Relaxed point defects in GaIn3Ge4Na4Se16 (P-4)

Each is one defect in a periodic cell, named by the atoms that it adds and removes. Nearby atoms may have rearranged, and its site needn't be the most stable one. Unless it was free, the lattice is the bulk crystal's, which may come from another functional.

One Se vacancy (Ga2Ge8In6Na8Se31, charge +2), relaxed in r2SCAN+rVV10:
55
Lattice="0 9.1465 -9.128 9.1465 0 -9.128 -9.1465 0 -9.128" pbc="T T T"
Ga -0.007 9.113 -27.284
Se -0.517 6.998 -23.615
Se 2.225 8.842 -21.947
Na -2.33 6.797 -20.737
Ge 2.28 6.882 -20.627
Se 0.279 6.929 -19.369
Se -0.313 2.128 -19.309
Se 4.158 6.978 -19.215
Se -4.778 7.313 -19.17
Ga 0.054 9.117 -18.379
In 4.463 4.59 -18.23
In -4.626 5.354 -17.479
Se -2.103 8.673 -17.36
Se 2.039 4.255 -17.323
Se -2.133 4.695 -17.341
Se 6.906 8.991 -17.224
Na 2.299 6.926 -16.242
Ge -1.985 6.71 -16.066
Ge 2.235 2.356 -15.951
Na -7.282 6.931 -16.007
Ge 6.781 6.965 -15.97
Na -2.23 2.302 -15.483
Se -4.165 6.636 -14.986
Se 4.355 2.381 -14.884
Se -5.033 2.394 -14.704
Se 4.801 6.792 -14.709
Se -0.16 6.93 -14.643
Se 0.449 2.221 -14.436
In -4.655 9.093 -14.042
In 0.132 4.614 -13.474
Se -2.285 0.398 -12.765
Se 6.71 3.917 -12.822
Se -6.772 4.89 -12.77
Se 2.079 8.849 -12.653
Se -2.371 9.019 -12.668
Se -2.333 4.319 -12.604
Se 2.489 4.928 -12.419
Ge 7.374 1.922 -11.918
Ge -2.331 2.3 -11.372
Na -6.761 2.298 -11.329
Ge 2.366 6.977 -11.245
Na 2.342 2.236 -11.142
Na -2.242 6.673 -10.844
Se -0.355 2.222 -10.063
Se -4.229 2.17 -9.974
Se 0.429 6.897 -9.866
Se 2.309 0.383 -8.373
Se 2.211 4.243 -8.329
Se -2.244 5.054 -8.218
Se -6.958 0.381 -8.118
Na -2.271 2.286 -7.389
Ge 2.228 2.281 -6.962
Se 0.195 2.219 -5.753
In 0 4.559 -4.669
In 4.444 0.016 -4.539

One Se vacancy (Ga2Ge8In6Na8Se31, charge -2), relaxed in r2SCAN+rVV10:
55
Lattice="0 9.1465 -9.128 9.1465 0 -9.128 -9.1465 0 -9.128" pbc="T T T"
Se -0.238 6.945 -23.869
In -0.072 4.657 -22.621
Se 2.302 9.033 -21.647
Ge 2.379 7.012 -20.436
Na -2.341 6.874 -20.1
Se -0.402 2.18 -19.266
Se 4.405 6.965 -19.222
Se 0.414 6.981 -19.1
Se -5.038 7.115 -19.029
Se -2.194 5.032 -17.472
Se 2.159 4.3 -17.358
Se 6.944 8.785 -17.355
Se -2.192 8.902 -17.183
Na -2.12 2.403 -16.388
Na -6.834 6.774 -16.381
Ge 2.183 2.316 -16.07
Ge -2.279 6.821 -16.002
Ge 6.946 6.813 -16.036
Na 2.171 6.865 -15.964
Se -4.744 2.345 -14.873
Se 4.164 2.383 -14.804
Se -4.33 6.755 -14.792
Se 4.916 6.772 -14.832
Se 0.252 2.186 -14.732
Se -0.393 6.9 -14.532
In 4.621 9.136 -13.786
In 0.048 4.504 -13.589
Se 2.213 8.743 -12.87
Se -2.191 0.182 -12.653
Se -2.357 4.159 -12.621
Se -6.782 5.038 -12.598
Se 6.756 4.296 -12.458
Se 2.405 4.802 -12.503
Na -2.245 6.99 -11.797
Na -6.988 2.248 -11.528
Ge -2.34 2.154 -11.376
Ge 2.318 6.911 -11.369
Ge 6.466 2.115 -11.19
Na 2.459 2.239 -10.715
Se -4.354 2.139 -10.153
Se 0.249 6.967 -10.199
Se -0.386 2.212 -10.042
In 4.616 4.377 -9.809
In -4.531 4.535 -9.122
Ga -0.006 0.04 -9.04
Se 2.108 4.162 -8.279
Se -6.943 0.347 -8.244
Se 2.21 0.344 -8.093
Se -2.14 4.767 -8.097
Ge 2.293 2.383 -6.841
Na -2.157 2.256 -6.419
Se 0.513 2.26 -5.286
In -4.568 0.002 -4.666
Se -2.174 0.451 -3.871
Ga -0.006 0.029 -0.092

One Se vacancy (Ga2Ge8In6Na8Se31, charge +1, atomic moments summing to 0.6 μB), loosely relaxed in r2SCAN+rVV10:
55
Lattice="0 9.1465 -9.128 9.1465 0 -9.128 -9.1465 0 -9.128" pbc="T T T"
Se -0.528 6.981 -23.671
Se 2.055 8.755 -22.021
Na -2.321 6.739 -20.841
Ge 2.215 6.837 -20.652
Se -0.381 2.134 -19.325
Se 0.244 6.905 -19.336
Se 4.122 6.919 -19.267
Se -4.729 7.313 -19.197
Ga 0.06 9.123 -18.403
In 4.497 4.555 -18.276
Ga 0.007 0.031 -18.216
In -4.592 5.402 -17.45
Se 2.099 4.223 -17.321
Se -2.091 4.761 -17.312
Se -2.075 8.732 -17.314
Se 6.921 8.966 -17.251
Na 2.253 6.926 -16.301
Ge 2.29 2.314 -15.957
Ge -1.966 6.766 -16.016
Ge 6.774 6.95 -16.015
Na -7.241 6.923 -15.912
Na -2.185 2.284 -15.615
Se -4.143 6.687 -14.948
Se 4.37 2.346 -14.825
Se -4.977 2.391 -14.776
Se 4.771 6.798 -14.779
Se -0.162 7.004 -14.561
Se 0.463 2.254 -14.48
In -4.695 9.083 -13.863
In 0.171 4.634 -13.481
Se -2.256 0.379 -12.809
Se 6.752 3.908 -12.753
Se -6.841 4.83 -12.764
Se -2.307 4.296 -12.651
Se 2.138 8.885 -12.64
Se 2.517 4.933 -12.41
Ge 7.64 1.731 -12.262
Se 5.907 0.183 -11.75
Ge -2.289 2.279 -11.415
Na 2.504 2.137 -11.185
Ge 2.393 6.993 -11.248
Na -6.836 2.293 -11.139
Na -2.204 6.721 -11.019
Se -0.291 2.212 -10.143
Se -4.183 2.138 -10.01
Se 0.444 6.93 -9.894
Se 2.324 0.4 -8.421
Se 2.238 4.289 -8.327
Se -2.222 5.055 -8.293
Se -6.943 0.335 -8.102
Na -2.261 2.342 -7.314
Ge 2.25 2.298 -6.991
Se 0.235 2.178 -5.731
In 4.472 0.024 -4.597
In -0.097 4.542 -4.631

One Se vacancy (Ga2Ge8In6Na8Se31, charge -1, atomic moments summing to 0.6 μB), relaxed in r2SCAN+rVV10:
55
Lattice="0 9.1465 -9.128 9.1465 0 -9.128 -9.1465 0 -9.128" pbc="T T T"
Se -0.216 6.98 -23.931
In -0.023 4.698 -22.691
Se 2.238 8.986 -21.684
Ge 2.37 6.989 -20.438
Na -2.288 6.917 -20.131
Se -0.475 2.246 -19.225
Se 4.395 6.966 -19.231
Se -4.993 7.02 -19.083
Se 0.417 6.956 -19.087
Se 2.145 4.307 -17.364
Se -2.129 4.963 -17.402
Se 6.9 8.784 -17.385
Se -2.197 8.864 -17.19
Na -6.849 6.774 -16.447
Na -2.132 2.325 -16.256
Ge 2.184 2.32 -16.092
Ge 6.936 6.82 -16.053
Ge -2.299 6.817 -15.977
Na 2.192 6.849 -15.916
Se -4.754 2.359 -14.804
Se 4.167 2.373 -14.833
Se -4.348 6.751 -14.784
Se 4.931 6.772 -14.81
Se 0.283 2.158 -14.712
Se -0.411 6.898 -14.53
In 4.644 9.128 -13.758
In 0.028 4.485 -13.6
Se 2.23 8.759 -12.841
Se -2.161 0.208 -12.651
Se -2.351 4.155 -12.599
Se 2.396 4.818 -12.552
Se -6.771 5.01 -12.592
Se 6.782 4.382 -12.536
Na -2.256 6.982 -11.75
Na -7.018 2.252 -11.484
Ge 2.3 6.894 -11.388
Ge -2.332 2.157 -11.342
Ge 6.458 2.333 -11.192
Na 2.395 2.223 -10.815
Se 0.253 6.968 -10.185
Se -4.356 2.127 -10.141
Se -0.386 2.208 -9.987
In 4.748 4.388 -9.639
In -4.545 4.536 -9.138
Ga 0.003 0.015 -9.035
Se 2.313 4.097 -8.367
Se -6.992 0.368 -8.3
Se 2.231 0.3 -8.1
Se -2.154 4.779 -8.111
Ge 2.342 2.322 -6.853
Na -2.188 2.257 -6.485
Se 0.483 2.292 -5.385
In -4.623 0.006 -4.664
Se -2.284 0.516 -3.712
Ga -0.064 0.046 -0.11

One Ge vacancy (Ga2Ge7In6Na8Se32, charge -4), relaxed in r2SCAN+rVV10:
55
Lattice="0 9.1465 -9.128 9.1465 0 -9.128 -9.1465 0 -9.128" pbc="T T T"
Se -0.298 6.93 -23.619
In 0.078 4.536 -22.641
Se 2.334 8.51 -22.11
Ge 2.414 6.812 -20.512
Na -2.287 6.917 -20.401
Se 0.409 6.967 -19.231
Se 4.355 7.132 -19.234
Se -4.964 6.99 -19.146
Se -0.616 2.089 -18.987
In 4.542 4.719 -18.087
Se -2.159 4.844 -17.49
Se -2.17 8.827 -17.498
Se 6.84 8.715 -17.197
Se 2.345 4.232 -17.123
Ge -2.199 6.83 -16.183
Na 2.222 6.781 -16.114
Na -2.102 2.218 -16.011
Na -6.837 6.99 -16.041
Ge 6.878 6.82 -15.808
Se 4.233 2.179 -14.958
Se -4.144 6.711 -14.872
Se -4.87 2.339 -14.848
Se 0.359 2.404 -14.781
Se -0.355 6.998 -14.745
Se 4.842 6.763 -14.571
In -0.159 4.563 -13.762
In -4.672 0.041 -13.613
Se 2.269 5.208 -12.774
Se -2.261 0.354 -12.729
Na 2.357 2.271 -12.682
Se 6.819 4.221 -12.586
Se -2.521 4.314 -12.565
Se 2.185 9.142 -12.408
Se -6.762 4.63 -12.335
Ge 6.762 2.164 -11.395
Ge -2.221 2.306 -11.379
Na -2.312 6.9 -11.427
Ge 2.191 7.031 -11.321
Se -0.06 2.21 -10.366
Se 4.599 2.179 -10.401
Na -6.887 2.266 -10.142
Se 0.185 6.785 -10.115
Se -3.985 2.238 -9.853
Ga 0.073 0.067 -9.278
In 4.53 4.515 -9.272
Ga -0.033 8.949 -8.966
Se 2.203 0.323 -8.155
Se 2.181 4.308 -8.133
Se -7.225 0.36 -7.965
Se -2.145 4.923 -8.049
Na -2.361 2.272 -6.896
Ge 2.234 2.317 -6.892
Se 0.29 2.228 -5.574
In -4.385 0.018 -4.818
Se -2.05 0.251 -3.587

One Ge vacancy (Ga2Ge7In6Na8Se32, charge -3, atomic moments summing to 0.6 μB), relaxed in r2SCAN+rVV10:
55
Lattice="0 9.1465 -9.128 9.1465 0 -9.128 -9.1465 0 -9.128" pbc="T T T"
Se -0.293 6.928 -23.594
In 0.076 4.518 -22.634
Se 2.366 8.523 -22.055
Ge 2.422 6.786 -20.485
Na -2.288 6.915 -20.423
Se -4.97 7 -19.159
Se 0.405 6.965 -19.237
Se 4.325 6.986 -19.125
Se -0.615 2.088 -19.012
Ga 9.103 8.989 -18.073
In 4.52 4.597 -17.936
Se -2.16 4.856 -17.51
Se -2.175 8.84 -17.517
Se 6.847 8.73 -17.164
Se 2.194 4.225 -17.062
Ge -2.199 6.842 -16.214
Na 2.26 6.849 -16.092
Na -2.145 2.266 -16.038
Na -6.883 6.964 -16.04
Ge 6.886 6.828 -15.784
Se 4.266 2.257 -14.942
Se 0.437 2.409 -14.915
Se -4.154 6.732 -14.918
Se -4.873 2.355 -14.845
Se -0.35 7.022 -14.776
Se 4.851 6.77 -14.553
In -0.074 4.603 -13.841
In -4.671 0.058 -13.623
Se 2.287 5.191 -12.759
Se -2.251 0.368 -12.732
Se -2.432 4.294 -12.658
Na 2.387 2.277 -12.608
Se 6.817 4.21 -12.584
Se 2.166 9.123 -12.447
Se -6.753 4.627 -12.341
Ge 6.741 2.152 -11.404
Ge -2.212 2.323 -11.396
Na -2.339 6.862 -11.401
Ge 2.183 7.038 -11.322
Se -0.065 2.214 -10.37
Se 4.604 2.171 -10.369
Na -6.905 2.239 -10.224
Se 0.188 6.826 -10.093
Se -4.01 2.234 -9.888
Ga 0.08 0.066 -9.273
In 4.516 4.525 -9.271
Se 2.219 0.338 -8.175
Se 2.165 4.311 -8.141
Se -2.158 4.91 -8.011
Se -7.203 0.379 -7.942
Na -2.307 2.239 -6.877
Ge 2.235 2.323 -6.897
Se 0.308 2.209 -5.558
In -4.417 0.026 -4.873
Se -2.113 0.232 -3.595

One interstitial Se atom (Ga2Ge8In6Na8Se33, charge -2), loosely relaxed in r2SCAN+rVV10:
57
Lattice="0 9.1465 -9.128 9.1465 0 -9.128 -9.1465 0 -9.128" pbc="T T T"
Se -0.414 6.892 -23.648
In 0.051 4.513 -22.702
In 4.592 8.947 -22.404
Se 1.903 8.627 -22.259
Ge 2.371 6.983 -20.695
Na -2.13 6.844 -20.18
Se 4.512 7.683 -19.958
Se -4.89 6.981 -19.314
Se 0.563 6.954 -19.172
Se -0.274 2.156 -19.072
In 4.604 5.094 -18.396
Se 2.384 3.52 -17.418
Se -2.192 4.966 -17.396
Se -2.151 8.841 -17.409
Se 6.996 8.698 -17.316
Se -6.902 9.038 -17.26
Na -2.163 2.281 -16.285
Se 1.033 5.126 -16.312
Ge 6.966 6.679 -16.052
Ge -2.235 6.911 -16.016
Ge 2.17 1.765 -15.82
Na -6.919 6.726 -15.582
Na 2.214 7.476 -15.526
Se 4.885 6.719 -14.9
Se -4.794 2.333 -14.817
Se -4.21 6.783 -14.777
Se 0.191 1.808 -14.579
Se 4.118 2.117 -14.514
Se -0.475 7.072 -14.475
In 0.197 4.383 -13.925
In 4.713 9.077 -13.792
Se -2.22 4.095 -12.846
Se 2.288 8.819 -12.811
Se -2.164 0.17 -12.636
Se 2.451 4.814 -12.637
Se 6.857 4.28 -12.475
Se -6.719 4.794 -12.521
Na -2.11 6.799 -11.934
Na 2.342 2.014 -11.677
Ge 2.302 6.845 -11.479
Ge -2.261 2.203 -11.41
Ge 6.916 2.22 -11.314
Na -6.731 2.133 -11.203
Se 0.272 6.874 -10.28
Se -0.193 2.194 -10.223
Se 4.895 2.164 -10.062
Se -4.102 2.284 -10.011
Ga 0.081 0.034 -9.202
In 4.535 4.607 -9.163
Ga 0.037 9.002 -9.141
Se 2.294 0.423 -8.265
Se -1.994 4.768 -8.2
Se 2.166 4.358 -8.128
Ge 2.306 2.357 -6.894
Na -2.452 2.25 -6.811
Se 0.369 2.18 -5.561
Se -1.983 0.478 -3.716

One interstitial Se atom (Ga2Ge8In6Na8Se33, charge -1, atomic moments summing to 0.6 μB), loosely relaxed in r2SCAN+rVV10:
57
Lattice="0 9.1465 -9.128 9.1465 0 -9.128 -9.1465 0 -9.128" pbc="T T T"
Se -0.266 6.872 -23.741
In -4.431 9.097 -22.802
Se 2.22 8.726 -22.062
Ge 2.461 6.878 -20.635
Na -2.298 6.845 -20.29
Se 0.442 6.892 -19.407
Se 4.429 7.256 -19.402
Se -0.35 2.154 -19.207
Se -4.927 6.901 -19.085
Ga 0.123 9.024 -18.339
Se 2.319 3.967 -17.616
Se -2.131 8.655 -17.482
Se -2.199 4.762 -17.273
Se 6.973 8.841 -17.216
Se 0.919 5.441 -16.269
Ge 2.246 2.079 -16.054
Na -6.932 6.818 -16.053
Ge -2.266 6.784 -16.016
Ge 6.968 6.809 -15.996
Na -2.142 2.254 -15.742
Na 2.23 7.543 -15.2
Se 4.321 2.311 -14.92
Se -4.318 6.77 -14.862
Se -4.909 2.299 -14.737
Se 4.962 6.717 -14.747
Se 0.465 1.916 -14.507
Se -0.611 7.096 -14.365
In 0.248 4.478 -13.893
In -4.52 9.139 -13.8
In -9.101 4.493 -13.596
Se -2.167 4.067 -12.805
Se -2.05 0.17 -12.737
Se 6.803 4.264 -12.56
Se -6.674 4.782 -12.644
Se 2.493 4.913 -12.624
Se 2.329 8.858 -12.61
Na -2.27 6.776 -11.784
Na 2.289 2.175 -11.632
Ge -2.15 2.138 -11.432
Ge 6.804 2.23 -11.365
Ge 2.306 6.858 -11.325
Na -6.769 2.23 -11.166
Se 0.239 6.872 -10.178
Se -4.056 2.085 -10.072
Se -0.188 2.125 -10.1
Se 4.81 2.086 -10.123
In -4.394 4.736 -9.438
Ga -0.029 9.071 -9.173
In 4.533 4.457 -9.055
Se -6.908 0.167 -8.335
Se 2.288 0.261 -8.182
Se -2.055 4.906 -8.232
Se 2.115 4.2 -8.14
Na -2.227 2.196 -7.23
Ge 2.214 2.229 -6.859
Se 0.263 2.118 -5.541
Se -2.162 0.362 -3.656

One interstitial Na atom (Ga2Ge8In6Na9Se32, charge +1), relaxed in r2SCAN+rVV10:
57
Lattice="0 9.1465 -9.128 9.1465 0 -9.128 -9.1465 0 -9.128" pbc="T T T"
Se -0.448 6.996 -23.795
In -0.02 4.639 -22.819
Se 2.189 8.932 -21.872
Ge 2.354 6.979 -20.557
Na -2.242 7.038 -20.05
Se 4.35 7.01 -19.317
Se -0.222 2.217 -19.221
Se 0.455 6.936 -19.134
Se -4.942 6.964 -19.112
Ga -0.001 9.144 -18.236
In -4.576 4.571 -18.12
Se 2.192 4.23 -17.382
Se 6.935 8.913 -17.359
Se -2.204 8.703 -17.321
Se -2.137 4.818 -17.212
Na 2.069 6.905 -16.377
Ge 2.281 2.238 -16.14
Ge 6.869 6.903 -16.144
Ge -2.19 6.786 -15.926
Na -2.264 2.24 -15.783
Na -6.882 6.904 -15.782
Se 4.426 2.153 -15.139
Se 4.722 6.987 -15.144
Se 0.449 2.144 -14.664
Se -4.985 2.401 -14.627
Se -4.16 6.741 -14.624
Se -0.249 6.927 -14.587
In 0.017 4.501 -13.69
Na 4.566 4.573 -13.748
In 4.552 9.135 -13.695
Se 2.18 8.68 -12.764
Se -2.191 0.206 -12.743
Se -2.386 4.117 -12.747
Se -6.764 5.022 -12.746
Se 6.946 4.44 -12.282
Se 2.192 4.701 -12.274
Na -6.904 2.263 -11.687
Na -2.243 6.877 -11.685
Ge -2.356 2.159 -11.428
Ge 6.901 2.289 -11.281
Ge 2.244 6.855 -11.28
Na 2.244 2.095 -10.925
Se -4.352 2.126 -10.187
Se 0.222 6.933 -10.092
Se -0.454 2.204 -10.009
Se 4.944 2.178 -9.981
In -4.572 4.568 -9.289
Se -2.189 4.91 -8.259
Se -6.936 0.228 -8.23
Se 2.204 0.438 -8.196
Se 2.133 4.324 -8.081
Na -2.066 2.236 -7.24
Ge 2.189 2.354 -6.798
Se 0.252 2.211 -5.453
In -4.551 0.004 -4.56
Se -2.178 0.461 -3.633
Ga 0 0.002 -0.033

One interstitial Ga atom (Ga3Ge8In6Na8Se32, charge +3), relaxed in r2SCAN+rVV10:
57
Lattice="0 9.1465 -9.128 9.1465 0 -9.128 -9.1465 0 -9.128" pbc="T T T"
Se -0.091 7.026 -24.108
Ga 0 9.142 -22.821
In 0.002 4.672 -22.647
Se 2.122 9.066 -21.538
Ge 2.246 6.947 -20.306
Na -2.267 6.674 -19.964
Se -0.27 2.249 -19.403
Se -4.987 6.97 -19.193
Se 4.31 7.031 -19.198
Se 0.349 6.932 -18.942
Ga 0 9.145 -17.973
Se 6.934 8.811 -17.574
Se 2.108 4.303 -17.332
Se -2.178 4.972 -17.302
Se -2.25 8.859 -17.122
Na -2.479 2.268 -16.508
Na -6.66 6.878 -16.507
Ge 2.203 2.236 -16.226
Ge 6.944 6.906 -16.225
Ge -2.321 6.849 -15.879
Na 2.24 6.813 -15.731
Se 0.096 2.114 -14.977
Se 4.043 2.368 -14.792
Se 5.103 6.774 -14.791
Se -4.771 2.421 -14.667
Se -4.371 6.721 -14.663
Se -0.421 6.861 -14.483
In 4.666 9.125 -13.867
In 0.001 4.476 -13.524
Se 2.285 8.712 -12.902
Se 6.714 4.387 -12.69
Se 2.434 4.757 -12.692
Se -2.361 4.028 -12.626
Se -6.782 5.112 -12.62
Se -2.119 0.076 -12.411
Na -6.805 2.246 -11.69
Na -2.342 6.896 -11.701
Ge 6.857 2.325 -11.499
Ge 2.29 6.819 -11.499
Ge -2.245 2.196 -11.18
Na 2.269 2.469 -10.84
Se 0.267 6.894 -10.279
Se -4.308 2.109 -10.067
Se 4.987 2.171 -10.065
Se -0.346 2.21 -9.82
Ga -0.001 9.144 -9.426
In -4.573 4.569 -9.127
In 4.572 4.57 -9.127
Se -6.935 0.332 -8.449
Se 2.177 4.172 -8.171
Se -2.108 4.839 -8.201
Se 2.249 0.286 -7.992
Ge 2.32 2.295 -6.748
Na -2.239 2.329 -6.597
Se 0.423 2.285 -5.349
In -4.664 0.018 -4.737
Se -2.282 0.433 -3.778

One interstitial Ga atom (Ga3Ge8In6Na8Se32, charge +1), relaxed in r2SCAN+rVV10:
57
Lattice="0 9.1465 -9.128 9.1465 0 -9.128 -9.1465 0 -9.128" pbc="T T T"
Se -0.452 7.014 -23.669
In 0.023 4.603 -22.793
Se 2.231 8.784 -21.89
Na -2.167 6.873 -20.553
Ge 2.354 6.888 -20.494
Se -4.843 7.108 -19.328
Se 0.401 7.007 -19.166
Se -0.424 2.222 -19.141
Se 4.273 6.949 -19.13
Ga 8.903 9.113 -18.29
In -4.592 4.719 -18.218
In 4.599 4.532 -18.142
Se -2.111 5.075 -17.47
Se 2.121 4.155 -17.4
Se 6.728 8.731 -17.349
Se -1.853 9.049 -17.162
Na -2.241 2.345 -16.333
Na 2.239 6.903 -16.314
Ge 2.087 2.282 -15.957
Ge 6.811 6.816 -15.95
Ge -2.083 6.952 -16.033
Na -6.921 6.847 -15.545
Se -4.776 2.473 -14.8
Se -4.103 6.813 -14.806
Se 4.094 2.401 -14.703
Se 4.783 6.796 -14.748
Se -0.194 6.988 -14.66
Se 0.177 2.255 -14.608
In -0.014 4.635 -13.582
Se -2.208 0.312 -12.738
Se 6.769 4.249 -12.7
Se -6.73 4.928 -12.67
Se 2.164 8.991 -12.732
Se -2.403 4.279 -12.586
Se 2.386 5.022 -12.619
Na 2.326 2.306 -11.578
Ge -2.235 2.239 -11.407
Ge 6.789 2.299 -11.379
Na -2.3 6.915 -11.352
Ge 2.249 7.053 -11.419
Na -6.955 2.365 -11.284
Se -4.263 2.161 -10.148
Se -0.24 2.316 -10.136
Se 4.839 2.285 -10.064
Se 0.303 6.936 -10.078
Ga 0.263 0.134 -9.213
Ga -4.563 0.042 -8.308
Se 2.432 0.49 -8.251
Se 2.168 4.445 -8.106
Se -7.277 0.202 -7.987
Se -2.157 4.799 -8.048
Ge 2.351 2.428 -6.887
Na -2.24 2.368 -6.389
Se 0.465 2.226 -5.487
In 4.552 0.073 -4.655
In -4.55 0.009 -4.612
Se -2.191 0.374 -3.611

One interstitial Ga atom (Ga3Ge8In6Na8Se32, charge +2, atomic moments summing to 0.7 μB), relaxed in r2SCAN+rVV10:
57
Lattice="0 9.1465 -9.128 9.1465 0 -9.128 -9.1465 0 -9.128" pbc="T T T"
Se -0.104 6.88 -24.14
Ga 0.001 9.142 -22.811
In 0.009 4.646 -22.685
Se 2.29 9.062 -21.515
Ge 2.319 6.963 -20.336
Na -2.275 6.705 -19.97
Se -0.259 2.243 -19.366
Se -5 6.978 -19.178
Se 4.36 7.016 -19.19
Se 0.381 6.949 -19.01
Ga 0 9.146 -18.034
Se 6.945 8.788 -17.509
Se 2.128 4.341 -17.327
Se -2.173 4.981 -17.328
Se -2.242 8.862 -17.155
Na -2.46 2.276 -16.493
Na -6.683 6.869 -16.493
Ge 2.203 2.294 -16.192
Ge 6.943 6.846 -16.193
Ge -2.311 6.858 -15.902
Na 2.242 6.83 -15.736
Se 0.105 2.26 -15.007
Se 4.081 2.38 -14.793
Se 5.068 6.76 -14.789
Se -4.794 2.407 -14.689
Se -4.35 6.736 -14.687
Se -0.423 6.898 -14.49
In 4.614 9.116 -13.828
In -0.008 4.499 -13.56
Se 2.22 8.697 -12.9
Se 6.734 4.379 -12.659
Se 2.413 4.767 -12.661
Se -2.376 4.051 -12.626
Se -6.77 5.092 -12.621
Se -2.287 0.081 -12.39
Na -6.819 2.25 -11.704
Na -2.327 6.893 -11.707
Ge 6.876 2.324 -11.474
Ge 2.27 6.821 -11.475
Ge -2.314 2.181 -11.213
Na 2.277 2.441 -10.847
Se 0.258 6.9 -10.238
Se -4.354 2.126 -10.066
Se 5 2.162 -10.048
Se -0.376 2.194 -9.887
Ga -0.001 9.144 -9.361
In -4.574 4.57 -9.124
In 4.573 4.571 -9.137
Se -6.945 0.354 -8.384
Se 2.172 4.164 -8.199
Se -2.13 4.798 -8.198
Se 2.241 0.284 -8.026
Ge 2.312 2.287 -6.773
Na -2.238 2.312 -6.602
Se 0.427 2.247 -5.357
In -4.613 0.026 -4.698
Se -2.218 0.447 -3.772

One interstitial Ge atom (Ga2Ge9In6Na8Se32, charge +4), relaxed in r2SCAN+rVV10:
57
Lattice="0 9.1465 -9.128 9.1465 0 -9.128 -9.1465 0 -9.128" pbc="T T T"
Se -0.285 6.923 -23.678
In 4.576 9.145 -22.664
In 0.001 4.573 -22.591
Se 2.129 8.885 -21.78
Na -2.2 6.832 -20.563
Ge 2.297 6.965 -20.422
Se -4.855 7.035 -19.359
Se -0.285 2.211 -19.09
Se 0.286 6.929 -19.093
Se 4.233 7.31 -19.133
Ge -4.561 9.142 -18.305
In -4.518 3.828 -17.509
In 4.516 5.331 -17.512
Se 2.246 4.167 -17.408
Se -2.238 4.975 -17.397
Se 6.921 8.727 -17.308
Se -2.443 8.868 -17.128
Na 1.805 6.905 -16.151
Na -1.808 2.23 -16.136
Ge 7.098 6.731 -16.052
Ge 2.512 2.381 -15.882
Na -6.919 6.745 -15.884
Ge -2.493 6.759 -15.869
Se -4.931 2.504 -14.993
Se 4.931 6.628 -14.992
Se 0.552 2.167 -14.594
Se 4.418 2.442 -14.557
Se -4.403 6.7 -14.551
Se -0.536 6.972 -14.58
In 4.573 9.141 -14.103
In 0.009 4.566 -13.661
Se -2.203 0.148 -13.006
Se 2.208 8.991 -12.997
Se -2.425 4.062 -12.787
Se 2.435 5.071 -12.767
Se 6.747 4.197 -12.512
Se -6.749 4.947 -12.508
Ge -2.296 2.024 -11.619
Ge 2.302 7.117 -11.61
Na -6.938 2.309 -11.42
Na 2.395 2.459 -11.391
Na -2.401 6.663 -11.409
Ge 6.848 2.185 -11.29
Se -4.276 2.102 -10.232
Se -0.405 2.204 -10.206
Se 0.404 6.927 -10.201
Se 4.915 1.845 -9.995
Ga -0.243 9.05 -9.452
Ga 0.185 0.081 -9.408
Se -2.096 4.835 -8.352
Se 2.095 4.315 -8.333
Se 2.195 0.414 -8.174
Se -6.677 0.28 -8.021
Ge 2.047 2.41 -6.917
Na -2.211 2.419 -6.763
Se 0.288 2.22 -5.408
Se -2.128 0.259 -3.511

One interstitial Ge atom (Ga2Ge9In6Na8Se32, charge +2), relaxed in r2SCAN+rVV10:
57
Lattice="0 9.1465 -9.128 9.1465 0 -9.128 -9.1465 0 -9.128" pbc="T T T"
Se -0.265 6.977 -23.847
Se 2.218 8.874 -21.953
Ge 2.386 6.89 -20.67
Na -2.188 6.938 -20.176
Se 4.404 7.029 -19.462
Se -0.198 2.186 -19.328
Se 0.5 6.807 -19.232
Se -4.878 6.922 -19.182
Ga 0.136 8.974 -18.267
In -4.469 4.51 -18.24
Se 2.219 4.282 -17.383
Se -2.103 8.626 -17.37
Se 6.977 8.878 -17.405
Se -2.047 4.794 -17.293
Ge 2.337 2.24 -16.213
Na -6.843 6.853 -16.199
Na 2.121 6.882 -16.085
Ge 7.012 6.911 -16.126
Na -2.249 2.224 -15.854
Ge -2.201 6.702 -15.935
Se 4.536 2.071 -15.263
Se 4.878 6.923 -15.096
Se 0.517 2.08 -14.72
Se -5.036 2.368 -14.652
Se -4.222 6.653 -14.742
Se -0.312 6.866 -14.528
Na 4.6 4.456 -13.799
In -4.512 9.057 -13.754
In 0.038 4.42 -13.726
In 4.604 9.116 -13.732
Se -6.699 4.863 -12.773
Se 2.223 8.664 -12.818
Se -2.149 0.187 -12.736
Se -2.36 4.063 -12.736
Se 7.021 4.378 -12.432
Se 2.224 4.663 -12.335
Na -2.135 6.842 -11.725
Na -6.736 2.143 -11.437
Ge -2.266 2.128 -11.418
Ge 6.956 2.235 -11.43
Ge 2.299 6.822 -11.345
Na 2.332 2.042 -10.956
Se 5.028 2.122 -10.095
Se 0.302 6.896 -10.104
Se -4.124 2.141 -9.943
Se -0.382 2.114 -9.941
In -4.556 4.688 -9.267
Ga 0.024 9.141 -9.246
Se -6.883 0.288 -8.391
Se 2.336 0.28 -8.262
Se 2.23 4.189 -8.269
Se -2.112 4.937 -8.334
Ge -2.171 2.214 -7.728
Ge 2.219 2.249 -6.946
Se 0.105 2.205 -5.843
In 0.072 4.559 -4.688
Se -2.122 0.386 -3.753
